Relaxed point defects in TaZn2N3 (Cmc21)

Each is one defect in a periodic cell, named by the atoms that it adds and removes. Nearby atoms may have rearranged, and its site needn't be the most stable one. Unless it was free, the lattice is the bulk crystal's, which may come from another functional.

One N vacancy (N35Ta12Zn24, charge +3), loosely relaxed in r2SCAN+rVV10:
71
Lattice="-9.762 0 0 -4.881 -8.5749 0 0 0 10.7259" pbc="T T T"
Zn -6.554 -6.655 0.019
Zn -8.092 -3.793 0.027
Ta -9.779 -0.97 0.017
Zn -6.575 -0.967 0.017
Zn -3.218 -0.934 0.032
N -9.73 -6.598 1.975
N -11.281 -3.792 2.012
N -4.869 -3.784 1.998
N -9.747 -0.762 2.04
N -6.338 -6.722 2.092
N -8.174 -3.821 2.068
N -3.339 -0.963 2.069
N -6.489 -0.944 2.056
Ta -4.901 -1.89 2.648
Zn -8.028 -7.666 2.746
Ta -4.771 -7.526 2.678
Ta -9.733 -4.731 2.678
Zn -1.682 -1.885 2.718
Zn -11.073 -7.773 2.83
Zn -6.564 -4.783 2.764
Zn -3.138 -4.404 2.834
Zn -8.086 -1.944 2.763
N -4.946 -7.676 4.568
N -4.9 -1.983 4.617
N -11.375 -7.613 4.743
N -8.223 -7.601 4.739
N -9.764 -4.836 4.655
N -3.341 -4.799 4.712
N -1.602 -1.926 4.725
N -6.472 -4.751 4.764
N -8.231 -1.895 4.754
Ta -4.919 -3.836 5.348
Ta -9.81 -0.987 5.318
Zn -12.981 -6.652 5.429
Ta -9.779 -6.684 5.365
Zn -6.61 -6.631 5.432
Zn -11.431 -3.799 5.429
Zn -8.104 -3.78 5.438
Zn -6.594 -0.95 5.427
Zn -3.227 -0.936 5.41
N -9.771 -6.61 7.337
N -4.902 -3.758 7.321
N -9.79 -0.901 7.29
N -13.104 -6.703 7.439
N -6.458 -6.698 7.429
N -11.336 -3.831 7.429
N -8.205 -3.826 7.444
N -6.456 -0.995 7.424
N -3.34 -0.975 7.426
Zn -11.414 -7.682 8.03
Ta -4.913 -7.636 8.018
Zn -3.225 -4.766 8.023
Ta -9.762 -4.745 8.041
Ta -4.887 -1.899 8.045
Zn -8.096 -7.666 8.087
Zn -6.572 -4.797 8.089
Zn -8.106 -1.936 8.084
Zn -1.696 -1.931 8.072
N -4.861 -7.684 10.035
N -9.757 -4.841 10.026
N -4.886 -2 10.04
N -11.293 -7.665 10.096
N -8.184 -7.605 10.119
N -6.446 -4.77 10.124
N -3.305 -4.742 10.1
N -8.234 -1.89 10.121
N -1.565 -1.87 10.108
Zn -12.914 -6.648 10.25
Ta -9.75 -6.696 10.707
Ta -4.891 -3.855 10.722
Zn -11.421 -3.771 10.717

One N vacancy (N35Ta12Zn24, charge -3), loosely relaxed in r2SCAN+rVV10:
71
Lattice="-9.762 0 0 -4.881 -8.5749 0 0 0 10.7259" pbc="T T T"
Zn -6.519 -6.642 0.047
Ta -4.857 -3.869 0.017
Ta -9.701 -0.862 0.02
Zn -3.175 -0.921 0.026
Zn -11.436 -3.752 0.065
Zn -8.066 -3.739 0.058
Zn -6.531 -0.882 0.075
Zn -13.122 -6.731 0.329
N -9.785 -6.637 1.968
N -4.913 -3.706 1.968
N -3.308 -0.988 2.034
N -9.83 -0.885 1.994
N -6.474 -6.706 2.074
N -11.382 -3.915 2.081
N -8.233 -3.809 2.075
N -6.422 -0.986 2.074
Ta -4.737 -7.472 2.538
Zn -8.082 -7.684 2.707
Zn -11.704 -7.598 2.721
Zn -3.248 -5.179 2.651
Ta -9.784 -4.78 2.669
Zn -6.552 -4.794 2.688
Zn -1.679 -1.969 2.691
Zn -8.116 -1.875 2.687
Ta -4.865 -1.882 2.69
N -4.856 -7.693 4.614
N -8.188 -7.629 4.735
N -9.762 -4.841 4.658
N -6.445 -4.745 4.718
N -4.867 -1.972 4.695
N -8.17 -1.898 4.723
N -1.572 -1.899 4.721
N -11.26 -7.636 4.825
N -3.313 -4.707 4.762
Zn -12.956 -6.652 5.306
Zn -6.527 -6.661 5.305
Ta -9.754 -0.964 5.277
Ta -9.73 -6.698 5.389
Zn -11.439 -3.776 5.4
Zn -8.085 -3.787 5.382
Ta -4.884 -3.836 5.36
Zn -6.548 -0.939 5.422
Zn -3.189 -0.943 5.408
N -6.477 -6.651 7.334
N -9.762 -0.923 7.261
N -13.045 -6.66 7.376
N -9.743 -6.591 7.381
N -11.309 -3.815 7.434
N -8.185 -3.804 7.418
N -4.876 -3.75 7.352
N -3.297 -0.966 7.443
N -6.433 -0.962 7.461
Ta -4.895 -7.596 7.886
Ta -9.742 -4.724 8.047
Ta -4.864 -1.893 8.048
Zn -11.462 -7.621 8.116
Zn -8.059 -7.636 8.094
Zn -6.551 -4.79 8.08
Zn -3.175 -4.822 8.12
Zn -8.095 -1.91 8.091
Zn -1.638 -1.913 8.123
N -5.006 -7.686 9.79
N -9.738 -4.79 10.024
N -4.857 -1.992 10.017
N -11.354 -7.561 10.134
N -8.212 -7.592 10.105
N -3.275 -4.752 10.118
N -6.451 -4.74 10.097
N -1.505 -1.854 10.144
N -8.166 -1.841 10.109
Ta -9.778 -6.667 10.719

One N vacancy (N35Ta12Zn24, charge -1, atomic moments summing to 1.3 μB), loosely relaxed in r2SCAN+rVV10:
71
Lattice="-9.762 0 0 -4.881 -8.5749 0 0 0 10.7259" pbc="T T T"
Zn -6.551 -6.643 0.041
Ta -4.875 -3.851 0.002
Zn -11.437 -3.783 0.049
Zn -8.081 -3.772 0.04
Ta -9.746 -0.945 0
Zn -3.189 -0.929 0.03
Zn -6.549 -0.916 0.058
Zn -13.018 -6.674 0.256
N -9.786 -6.618 1.977
N -4.885 -3.741 1.974
N -3.306 -0.974 2.049
N -9.777 -0.86 1.975
N -6.438 -6.696 2.067
N -11.37 -3.887 2.073
N -8.217 -3.817 2.063
N -6.426 -0.955 2.076
Ta -4.759 -7.494 2.575
Zn -8.071 -7.667 2.718
Zn -11.612 -7.59 2.682
Zn -3.225 -5.045 2.67
Ta -9.772 -4.757 2.669
Zn -6.556 -4.788 2.71
Zn -1.673 -1.951 2.701
Zn -8.092 -1.902 2.702
Ta -4.866 -1.884 2.671
N -4.857 -7.674 4.59
N -11.309 -7.612 4.747
N -8.192 -7.607 4.738
N -9.759 -4.833 4.655
N -6.446 -4.744 4.735
N -3.316 -4.734 4.731
N -4.871 -1.97 4.66
N -8.19 -1.883 4.73
N -1.559 -1.89 4.726
Ta -4.881 -3.833 5.347
Ta -9.759 -0.945 5.305
Ta -9.759 -6.694 5.357
Zn -6.535 -6.651 5.363
Zn -12.969 -6.646 5.366
Zn -11.444 -3.776 5.393
Zn -8.087 -3.777 5.39
Zn -6.552 -0.922 5.4
Zn -3.195 -0.93 5.394
N -9.766 -6.603 7.346
N -4.876 -3.745 7.337
N -9.765 -0.887 7.297
N -13.071 -6.675 7.41
N -6.445 -6.68 7.396
N -11.326 -3.831 7.426
N -8.196 -3.817 7.419
N -6.436 -0.964 7.436
N -3.31 -0.966 7.426
Ta -4.875 -7.599 8.003
Ta -9.754 -4.739 8.032
Ta -4.87 -1.888 8.039
Zn -11.453 -7.636 8.109
Zn -8.077 -7.643 8.078
Zn -6.554 -4.788 8.075
Zn -3.195 -4.809 8.115
Zn -8.09 -1.921 8.078
Zn -1.66 -1.926 8.082
N -4.902 -7.678 9.969
N -9.752 -4.826 10.014
N -4.866 -1.985 10.021
N -11.355 -7.586 10.136
N -8.208 -7.603 10.101
N -3.303 -4.778 10.134
N -6.446 -4.75 10.1
N -8.184 -1.873 10.102
N -1.541 -1.892 10.112
Ta -9.775 -6.688 10.723

One N vacancy (N35Ta12Zn24, charge -2, atomic moments summing to 0.6 μB), loosely relaxed in r2SCAN+rVV10:
71
Lattice="-9.762 0 0 -4.881 -8.5749 0 0 0 10.7259" pbc="T T T"
Zn -6.529 -6.652 0.021
Ta -4.862 -3.866 0.008
Zn -8.073 -3.747 0.042
Ta -9.711 -0.873 0.023
Zn -3.167 -0.923 0.031
Zn -11.443 -3.774 0.068
Zn -6.54 -0.893 0.077
Zn -13.086 -6.788 0.283
N -9.785 -6.62 1.974
N -4.892 -3.738 1.975
N -3.317 -0.979 2.047
N -9.824 -0.887 2.007
N -6.443 -6.705 2.06
N -11.379 -3.905 2.091
N -8.221 -3.817 2.064
N -6.431 -0.942 2.093
Ta -4.746 -7.491 2.536
Zn -8.077 -7.672 2.706
Zn -11.641 -7.556 2.702
Zn -3.213 -5.127 2.708
Ta -9.775 -4.761 2.676
Zn -6.55 -4.791 2.7
Zn -1.688 -1.966 2.702
Zn -8.106 -1.893 2.695
Ta -4.875 -1.885 2.674
N -4.841 -7.688 4.602
N -8.192 -7.616 4.725
N -9.761 -4.834 4.663
N -6.436 -4.74 4.722
N -4.867 -1.961 4.665
N -8.17 -1.9 4.721
N -1.572 -1.895 4.725
N -11.291 -7.616 4.771
N -3.312 -4.705 4.78
Zn -6.525 -6.657 5.307
Zn -12.967 -6.643 5.347
Ta -9.751 -0.962 5.275
Ta -9.746 -6.695 5.364
Zn -11.437 -3.765 5.423
Zn -8.078 -3.784 5.391
Ta -4.882 -3.819 5.363
Zn -6.549 -0.925 5.406
Zn -3.19 -0.932 5.406
N -6.481 -6.65 7.333
N -9.764 -0.92 7.257
N -13.052 -6.66 7.394
N -9.756 -6.593 7.352
N -8.194 -3.805 7.423
N -4.877 -3.736 7.356
N -6.429 -0.964 7.443
N -3.299 -0.967 7.443
N -11.32 -3.818 7.454
Ta -4.904 -7.597 7.887
Ta -9.748 -4.732 8.045
Zn -11.463 -7.628 8.102
Zn -8.067 -7.634 8.081
Zn -6.555 -4.788 8.075
Zn -3.186 -4.823 8.136
Zn -8.093 -1.908 8.084
Ta -4.864 -1.884 8.058
Zn -1.639 -1.913 8.125
N -5.018 -7.704 9.792
N -9.744 -4.809 10.024
N -4.856 -1.991 10.036
N -11.344 -7.581 10.119
N -8.214 -7.597 10.101
N -6.448 -4.746 10.098
N -8.175 -1.845 10.11
N -3.295 -4.804 10.153
N -1.507 -1.875 10.155
Ta -9.779 -6.679 10.716

One Zn vacancy (N36Ta12Zn23, charge -2), loosely relaxed in r2SCAN+rVV10:
71
Lattice="-9.762 0 0 -4.881 -8.5749 0 0 0 10.7259" pbc="T T T"
Zn -6.506 -6.638 0.028
Zn -11.448 -3.807 0.037
Zn -8.084 -3.789 0.01
Zn -6.588 -0.893 0.031
Zn -3.212 -0.918 0.007
N -9.776 -6.61 1.993
N -8.199 -3.823 2.046
N -4.868 -3.725 2.006
N -3.308 -0.952 2.049
N -9.755 -0.897 1.968
N -6.447 -6.651 2.06
N -11.317 -3.824 2.065
N -6.442 -0.978 2.06
N -13.102 -6.678 2.238
Zn -11.46 -7.641 2.678
Zn -8.073 -7.63 2.695
Ta -4.878 -7.597 2.673
Zn -6.548 -4.773 2.7
Zn -3.2 -4.794 2.688
Ta -9.755 -4.748 2.662
Zn -8.089 -1.927 2.698
Ta -4.865 -1.87 2.67
Zn -1.666 -1.921 2.694
N -9.754 -4.83 4.646
N -4.898 -7.713 4.685
N -11.318 -7.623 4.743
N -8.198 -7.618 4.729
N -6.449 -4.758 4.731
N -4.869 -1.961 4.654
N -8.195 -1.893 4.725
N -1.579 -1.903 4.728
N -3.315 -4.74 4.752
Ta -9.765 -6.699 5.338
Ta -4.886 -3.83 5.339
Ta -9.774 -0.992 5.345
Zn -12.972 -6.655 5.381
Zn -6.561 -6.65 5.395
Zn -11.442 -3.789 5.398
Zn -8.082 -3.788 5.391
Zn -6.56 -0.929 5.399
Zn -3.204 -0.931 5.413
N -9.754 -6.615 7.311
N -4.89 -3.752 7.308
N -9.775 -0.918 7.318
N -13.064 -6.701 7.411
N -6.451 -6.695 7.405
N -11.319 -3.84 7.408
N -8.194 -3.826 7.406
N -6.437 -0.985 7.41
N -3.313 -0.973 7.436
Ta -4.88 -7.617 8.022
Ta -9.754 -4.755 8.017
Ta -4.878 -1.899 8.046
Zn -11.457 -7.65 8.127
Zn -8.078 -7.652 8.119
Zn -6.552 -4.802 8.073
Zn -3.188 -4.844 8.113
Zn -1.677 -1.954 8.111
Zn -8.083 -1.935 8.076
N -4.978 -7.746 9.944
N -9.76 -4.812 9.987
N -3.334 -4.567 10.04
N -4.918 -1.948 10.017
N -11.198 -7.67 10.065
N -8.165 -7.583 10.122
N -6.449 -4.749 10.072
N -8.201 -1.889 10.081
N -1.562 -1.901 10.12
Ta -9.775 -6.692 10.707
Ta -4.881 -3.827 10.72
Ta -9.764 -0.952 10.701

One Zn vacancy (N36Ta12Zn23, charge -1, atomic moments summing to 0.7 μB), loosely relaxed in r2SCAN+rVV10:
71
Lattice="-9.762 0 0 -4.881 -8.5749 0 0 0 10.7259" pbc="T T T"
Zn -6.493 -6.654 0.038
Zn -8.095 -3.789 0.023
Zn -6.603 -0.928 0.049
Zn -3.213 -0.927 0.026
Zn -11.436 -3.799 0.056
N -9.774 -6.607 1.985
N -8.198 -3.824 2.048
N -4.875 -3.73 1.982
N -9.755 -0.895 1.967
N -6.453 -6.66 2.053
N -11.318 -3.821 2.072
N -6.443 -0.975 2.062
N -3.311 -0.953 2.051
N -13.092 -6.673 2.211
Zn -11.461 -7.641 2.689
Zn -8.076 -7.637 2.708
Ta -4.87 -7.592 2.663
Zn -6.551 -4.779 2.704
Zn -3.201 -4.794 2.689
Ta -9.755 -4.741 2.675
Zn -8.09 -1.929 2.706
Ta -4.868 -1.874 2.671
Zn -1.666 -1.918 2.703
N -4.894 -7.707 4.674
N -11.32 -7.62 4.745
N -8.197 -7.615 4.734
N -9.755 -4.828 4.652
N -6.448 -4.757 4.73
N -3.317 -4.739 4.749
N -4.871 -1.964 4.653
N -8.197 -1.892 4.727
N -1.58 -1.898 4.731
Ta -9.765 -6.698 5.339
Ta -4.887 -3.832 5.339
Ta -9.775 -0.988 5.345
Zn -12.972 -6.65 5.38
Zn -6.557 -6.648 5.391
Zn -11.444 -3.784 5.395
Zn -8.082 -3.785 5.389
Zn -6.563 -0.928 5.393
Zn -3.205 -0.928 5.412
N -9.754 -6.606 7.318
N -4.886 -3.745 7.317
N -9.77 -0.905 7.321
N -13.059 -6.687 7.421
N -6.444 -6.683 7.407
N -11.321 -3.83 7.408
N -8.192 -3.822 7.409
N -6.44 -0.981 7.411
N -3.312 -0.962 7.442
Ta -4.879 -7.612 8.024
Ta -9.755 -4.745 8.013
Ta -4.879 -1.893 8.039
Zn -11.454 -7.648 8.094
Zn -8.073 -7.638 8.092
Zn -6.554 -4.792 8.068
Zn -3.184 -4.829 8.104
Zn -8.087 -1.932 8.071
Zn -1.672 -1.943 8.102
N -4.982 -7.752 9.949
N -11.156 -7.731 10.034
N -9.767 -4.819 9.992
N -3.314 -4.584 10.045
N -4.914 -1.964 10.023
N -8.185 -7.587 10.11
N -6.463 -4.768 10.081
N -8.207 -1.898 10.082
N -1.577 -1.905 10.117
Ta -9.76 -6.674 10.72
Ta -4.897 -3.837 10.712
Ta -9.772 -0.96 10.705

One Ta vacancy (N36Ta11Zn24, charge -5), loosely relaxed in r2SCAN+rVV10:
71
Lattice="-9.762 0 0 -4.881 -8.5749 0 0 0 10.7259" pbc="T T T"
Ta -4.885 -3.831 0.001
Zn -13.071 -6.697 0.147
Zn -6.45 -6.694 0.142
Zn -11.455 -3.777 0.102
Zn -8.057 -3.776 0.098
Zn -6.582 -0.894 0.062
Zn -3.181 -0.896 0.058
N -9.759 -1.05 1.811
N -9.769 -6.597 1.918
N -6.507 -6.651 2.023
N -13.039 -6.642 2.029
N -4.89 -3.707 1.972
N -11.299 -3.798 2.098
N -8.196 -3.793 2.094
N -6.432 -0.986 2.06
N -3.331 -0.976 2.062
Ta -9.745 -4.759 2.644
Zn -11.633 -7.659 2.694
Zn -7.93 -7.652 2.683
Zn -6.533 -4.907 2.691
Zn -3.204 -4.899 2.693
Ta -4.875 -1.879 2.683
Zn -8.18 -1.831 2.678
Zn -1.58 -1.823 2.675
N -11.306 -7.625 4.743
N -8.22 -7.616 4.745
N -9.755 -4.827 4.653
N -4.875 -1.959 4.68
N -8.163 -1.872 4.732
N -1.599 -1.87 4.725
N -6.446 -4.732 4.755
N -3.311 -4.72 4.755
N -4.869 -7.724 5.201
Zn -12.99 -6.656 5.283
Ta -9.768 -6.691 5.338
Zn -6.528 -6.665 5.282
Ta -4.885 -3.826 5.341
Zn -11.437 -3.754 5.362
Zn -8.086 -3.763 5.359
Ta -9.765 -0.996 5.405
Zn -6.562 -0.923 5.39
Zn -3.201 -0.922 5.387
N -9.765 -6.606 7.326
N -4.882 -3.734 7.326
N -13.024 -6.637 7.402
N -6.494 -6.645 7.404
N -11.322 -3.833 7.4
N -8.192 -3.831 7.397
N -9.766 -1.008 7.416
N -6.44 -0.977 7.423
N -3.316 -0.97 7.423
Ta -4.875 -7.601 7.834
Ta -9.753 -4.744 8.012
Ta -4.873 -1.886 8.043
Zn -11.455 -7.639 8.085
Zn -8.066 -7.64 8.088
Zn -6.559 -4.797 8.087
Zn -3.192 -4.797 8.097
Zn -8.081 -1.953 8.122
Zn -1.677 -1.952 8.124
N -4.872 -7.672 9.825
N -9.751 -4.809 9.978
N -4.878 -1.959 10.012
N -11.32 -7.609 10.072
N -8.207 -7.604 10.073
N -6.435 -4.723 10.074
N -3.321 -4.711 10.082
N -8.158 -1.91 10.101
N -1.602 -1.917 10.105
Ta -9.768 -6.683 10.701
Ta -9.764 -0.949 10.691

One Ta vacancy (N36Ta11Zn24, charge -4, atomic moments summing to 0.7 μB), loosely relaxed in r2SCAN+rVV10:
71
Lattice="-9.762 0 0 -4.881 -8.5749 0 0 0 10.7259" pbc="T T T"
Zn -13.077 -6.705 0.065
Zn -6.447 -6.699 0.075
Zn -11.455 -3.78 0.095
Zn -8.065 -3.78 0.094
Zn -6.58 -0.913 0.055
Zn -3.181 -0.911 0.054
N -9.758 -1.04 1.822
N -12.985 -6.591 1.968
N -9.766 -6.623 1.956
N -6.524 -6.603 1.976
N -4.887 -3.706 1.974
N -11.313 -3.821 2.097
N -8.196 -3.812 2.096
N -6.439 -0.983 2.059
N -3.32 -0.973 2.063
Zn -11.619 -7.674 2.702
Zn -7.903 -7.668 2.7
Zn -6.525 -4.859 2.703
Ta -9.749 -4.764 2.654
Zn -3.224 -4.849 2.708
Ta -4.874 -1.869 2.68
Zn -8.183 -1.844 2.685
Zn -1.576 -1.839 2.681
N -11.316 -7.614 4.732
N -8.21 -7.606 4.734
N -9.755 -4.825 4.654
N -4.874 -1.957 4.672
N -8.164 -1.872 4.732
N -1.599 -1.872 4.725
N -6.447 -4.733 4.752
N -3.314 -4.724 4.751
N -4.873 -7.716 5.193
Zn -12.989 -6.652 5.321
Ta -9.767 -6.689 5.33
Zn -6.532 -6.656 5.323
Ta -4.887 -3.822 5.341
Zn -11.44 -3.752 5.372
Zn -8.086 -3.758 5.372
Ta -9.765 -0.996 5.401
Zn -6.565 -0.917 5.388
Zn -3.198 -0.917 5.386
N -9.766 -6.609 7.318
N -4.885 -3.735 7.323
N -13.024 -6.638 7.421
N -6.496 -6.645 7.425
N -11.319 -3.839 7.406
N -8.2 -3.836 7.405
N -9.767 -1.004 7.412
N -6.441 -0.975 7.419
N -3.316 -0.968 7.42
Ta -4.875 -7.602 7.837
Ta -9.755 -4.754 8.024
Ta -4.874 -1.884 8.036
Zn -11.446 -7.642 8.084
Zn -8.076 -7.643 8.087
Zn -6.56 -4.79 8.09
Zn -3.195 -4.79 8.097
Zn -8.083 -1.952 8.115
Zn -1.676 -1.952 8.116
N -4.876 -7.684 9.838
N -9.753 -4.829 9.998
N -4.875 -1.961 10.009
N -11.321 -7.613 10.083
N -8.205 -7.605 10.083
N -6.437 -4.727 10.083
N -3.325 -4.72 10.09
N -8.161 -1.917 10.099
N -1.601 -1.923 10.102
Ta -9.767 -6.698 10.719
Ta -4.887 -3.828 10.723
Ta -9.765 -0.964 10.697

One interstitial N atom (N37Ta12Zn24, charge +1), loosely relaxed in r2SCAN+rVV10:
73
Lattice="-9.762 0 0 -4.881 -8.5749 0 0 0 10.7259" pbc="T T T"
Ta -9.762 -6.686 0.014
Zn -11.442 -3.795 0.028
Ta -4.902 -3.823 0.009
Zn -12.963 -6.648 0.078
Zn -6.552 -6.624 0.076
Zn -8.088 -3.771 0.078
Zn -6.551 -0.91 0.063
N -9.779 -6.579 1.999
N -4.91 -3.728 1.99
N -9.792 -0.886 1.974
N -3.409 -0.898 1.975
N -13.086 -6.682 2.084
N -6.442 -6.665 2.092
N -11.351 -3.811 2.083
N -8.22 -3.81 2.097
N -6.48 -0.952 2.081
Zn -1.766 -1.883 2.339
Zn -11.447 -7.629 2.749
Zn -8.09 -7.621 2.703
Ta -4.88 -7.587 2.706
Zn -6.578 -4.775 2.749
Zn -3.226 -4.787 2.713
Ta -9.778 -4.721 2.696
Zn -8.107 -1.916 2.716
Ta -4.908 -1.861 2.658
N -1.649 -1.403 4.418
N -4.869 -1.959 4.649
N -8.163 -7.561 4.73
N -4.827 -7.618 4.677
N -9.744 -4.83 4.684
N -3.382 -4.801 4.73
N -8.15 -1.829 4.744
N -11.293 -7.594 4.767
N -6.474 -4.708 4.766
N -11.021 -2.374 5.127
Zn -12.958 -6.674 5.435
Ta -9.741 -6.679 5.38
Zn -6.519 -6.611 5.406
Ta -4.9 -3.826 5.366
Zn -8.093 -3.744 5.445
Ta -9.645 -0.914 5.439
Zn -6.52 -0.894 5.44
Zn -3.449 -0.791 5.444
Zn -11.52 -4.196 5.576
N -4.886 -3.74 7.346
N -6.427 -6.656 7.426
N -9.743 -6.606 7.36
N -6.42 -0.96 7.446
N -3.281 -0.964 7.408
N -9.724 -0.843 7.406
N -13.049 -6.663 7.455
N -11.335 -3.863 7.528
N -8.204 -3.796 7.456
Ta -4.857 -1.88 8.042
Zn -11.426 -7.638 8.124
Zn -8.041 -7.635 8.093
Ta -4.862 -7.548 8.073
Ta -9.734 -4.754 8.086
Zn -6.568 -4.773 8.112
Zn -8.048 -1.924 8.139
Zn -1.662 -1.936 8.094
Zn -3.227 -4.794 8.158
N -4.875 -7.659 10.047
N -4.883 -1.964 10.013
N -11.321 -7.6 10.134
N -8.187 -7.564 10.098
N -9.75 -4.82 10.062
N -6.459 -4.739 10.129
N -8.187 -1.877 10.141
N -1.566 -1.885 10.123
N -3.334 -4.748 10.158
Ta -9.76 -0.955 10.713
Zn -3.233 -0.888 10.683

One interstitial N atom (N37Ta12Zn24, charge +3), loosely relaxed in r2SCAN+rVV10:
73
Lattice="-9.762 0 0 -4.881 -8.5749 0 0 0 10.7259" pbc="T T T"
Zn -12.912 -6.626 0.014
Zn -8.021 -3.755 0.039
Ta -9.684 -0.91 0.014
Zn -3.274 -0.869 0.043
Zn -6.527 -6.63 0.079
Zn -6.532 -0.895 0.074
N -9.726 -6.645 1.931
N -4.911 -3.754 1.93
N -13.074 -6.785 2.035
N -8.145 -3.805 2.048
N -9.752 -0.925 2.006
N -6.413 -6.717 2.099
N -6.449 -0.978 2.088
N -3.342 -0.943 2.079
N -11.342 -3.886 2.178
Zn -1.701 -1.937 2.189
Zn -3.374 -4.904 2.547
Ta -9.656 -4.794 2.596
Zn -11.41 -7.654 2.719
Ta -4.869 -7.647 2.732
Zn -6.541 -4.812 2.728
Ta -4.894 -1.903 2.666
Zn -8.057 -7.652 2.753
Zn -8.072 -1.934 2.756
Zn -11.559 -4.066 4.398
N -9.712 -4.859 4.575
N -3.482 -4.894 4.637
N -4.92 -2.012 4.645
N -4.932 -7.827 4.726
N -8.2 -7.665 4.775
N -11.309 -7.613 4.752
N -6.503 -4.783 4.76
N -8.223 -1.891 4.801
Ta -9.752 -6.694 5.348
Ta -4.941 -3.87 5.339
N -1.762 -2.217 5.273
Zn -12.978 -6.718 5.41
Zn -6.56 -6.687 5.424
Zn -8.091 -3.809 5.424
Zn -6.554 -0.922 5.412
Ta -9.744 -1.061 5.512
Zn -3.416 -0.93 5.472
N -10.847 -2.77 6.302
N -9.755 -6.487 7.335
N -4.893 -3.698 7.321
N -11.304 -3.55 7.27
N -12.986 -6.569 7.416
N -6.4 -6.646 7.43
N -6.419 -0.93 7.425
N -8.183 -3.808 7.471
N -3.306 -0.882 7.468
N -9.646 -0.771 7.47
Zn -3.259 -4.69 8.009
Ta -4.87 -1.847 8.049
Zn -11.404 -7.607 8.083
Zn -8.062 -7.531 8.078
Ta -4.794 -7.469 8.067
Zn -6.516 -4.771 8.093
Ta -9.724 -4.671 8.053
Zn -8.013 -1.895 8.15
Zn -1.683 -1.485 8.347
N -4.836 -7.631 10.039
N -9.725 -4.782 10.007
N -3.267 -4.718 10.045
N -4.878 -1.952 10.023
N -11.285 -7.609 10.092
N -8.153 -7.581 10.087
N -6.421 -4.752 10.097
N -8.158 -1.867 10.142
N -1.534 -1.865 10.252
Ta -9.73 -6.686 10.678
Zn -11.42 -3.805 10.722
Ta -4.868 -3.822 10.678

One interstitial N atom (N37Ta12Zn24, charge -3), loosely relaxed in r2SCAN+rVV10:
73
Lattice="-9.762 0 0 -4.881 -8.5749 0 0 0 10.7259" pbc="T T T"
Ta -4.894 -3.866 0.046
Ta -9.739 -6.749 0.085
Zn -6.501 -6.68 0.099
Zn -8.065 -3.796 0.08
Zn -6.581 -0.966 0.08
Zn -12.97 -6.716 0.159
N -9.462 -0.801 1.575
N -3.394 -1.032 1.947
N -11.347 -3.918 2.046
N -4.907 -3.808 2.025
N -9.746 -6.65 2.057
N -6.46 -6.692 2.11
N -8.212 -3.845 2.09
N -6.441 -1.022 2.082
N -13.084 -6.799 2.152
Zn -1.635 -2.003 2.344
Zn -3.22 -4.912 2.749
Ta -9.76 -4.78 2.697
Zn -8.161 -1.899 2.695
Ta -4.885 -1.934 2.682
Zn -7.949 -7.839 2.83
Zn -11.456 -7.704 2.759
Ta -4.979 -7.719 2.82
Zn -6.585 -4.824 2.772
N -1.093 -0.716 3.596
N -9.768 -4.847 4.678
N -4.88 -1.951 4.674
N -8.278 -1.89 4.714
N -11.295 -7.639 4.781
N -8.197 -7.617 4.816
N -6.452 -4.693 4.78
N -3.31 -4.731 4.754
N -4.802 -7.49 4.851
Ta -9.944 -0.966 5.258
Ta -9.76 -6.706 5.401
Zn -12.91 -6.625 5.446
Zn -6.536 -6.61 5.433
Ta -4.865 -3.812 5.374
Zn -8.116 -3.738 5.407
Zn -6.654 -0.952 5.398
Zn -3.259 -0.936 5.506
Zn -11.439 -3.935 5.557
N -1.689 -2.047 5.754
N -9.738 -6.66 7.379
N -6.482 -6.625 7.439
N -8.207 -3.831 7.42
N -4.858 -3.76 7.355
N -6.453 -0.966 7.409
N -12.977 -6.635 7.455
N -9.677 -0.767 7.483
N -11.294 -4.024 7.634
N -3.426 -0.906 7.6
Zn -1.643 -1.957 7.881
Ta -4.839 -7.504 7.998
Zn -8.102 -1.926 8.003
Zn -11.424 -7.667 8.127
Zn -8.04 -7.618 8.141
Ta -9.693 -4.83 8.131
Zn -6.565 -4.761 8.108
Ta -4.929 -1.9 8.09
Zn -3.229 -4.817 8.203
N -4.843 -7.589 9.962
N -8.104 -1.98 10.013
N -1.564 -1.954 10.04
N -9.71 -4.898 10.123
N -6.44 -4.783 10.139
N -4.906 -2.019 10.069
N -11.299 -7.645 10.156
N -8.161 -7.609 10.163
N -3.327 -4.796 10.207
Ta -9.686 -0.964 10.453
Zn -11.424 -3.806 10.718
Zn -3.175 -0.975 10.662
